Relaxed structures: Immm Nb3B4(001) on F-43m BP(110)

4 cells of Nb3B4(001) on 3 of BP(110), with [100] along [1-10]; the film is strained by +2.9% and +1.9% in the plane and −1.0% along its normal. The learned potential PET-MAD placed the film on the substrate, for up to three pairs of terminations. DFT then relaxed up to 6 Å on each side of the interface, with the rest of the substrate held and the rest of the film rigid, and the same atoms of each slab alone.

The strained slab of Immm Nb3B4(001) alone (32 B and 24 Nb atoms), relaxed in r2SCAN+rVV10:
56
Lattice="3.201 0 0 0 13.5809 0 0 0 25.6" pbc="T T F"
Nb 3.19 1.897 6.832
Nb 3.19 5.292 6.832
Nb 3.19 8.687 6.832
Nb 3.19 12.083 6.832
B 1.59 0.199 7.471
B 1.59 3.594 7.471
B 1.59 6.989 7.471
B 1.59 10.385 7.471
B 3.19 0.199 8.393
B 3.19 3.595 8.393
B 3.19 6.99 8.393
B 3.19 10.385 8.393
Nb 1.589 1.897 9.323
Nb 1.589 5.292 9.323
Nb 1.589 8.687 9.323
Nb 1.589 12.082 9.323
B 3.19 0.199 10.22
B 3.19 3.594 10.22
B 3.19 6.99 10.22
B 3.19 10.385 10.22
B 1.59 0.199 11.178
B 1.59 3.594 11.178
B 1.59 6.99 11.178
B 1.59 10.385 11.178
Nb 3.19 1.897 11.887
Nb 3.19 5.292 11.887
Nb 3.19 8.687 11.887
Nb 3.19 12.082 11.887
Nb 1.59 0.199 13.713
Nb 1.59 3.594 13.713
Nb 1.59 6.99 13.713
Nb 1.59 10.385 13.713
B 3.189 1.897 14.419
B 3.189 5.292 14.419
B 3.189 8.687 14.419
B 3.189 12.082 14.419
B 1.587 1.895 15.372
B 1.587 5.291 15.372
B 1.587 8.686 15.372
B 1.587 12.081 15.372
Nb 3.188 0.197 16.274
Nb 3.188 3.593 16.274
Nb 3.188 6.988 16.274
Nb 3.188 10.383 16.274
B 1.588 1.895 17.154
B 1.588 5.29 17.154
B 1.588 8.685 17.154
B 1.588 12.08 17.154
B 3.189 1.893 18.088
B 3.189 5.288 18.088
B 3.189 8.683 18.088
B 3.189 12.078 18.088
Nb 1.589 0.198 18.765
Nb 1.589 3.593 18.765
Nb 1.589 6.989 18.765
Nb 1.589 10.384 18.765
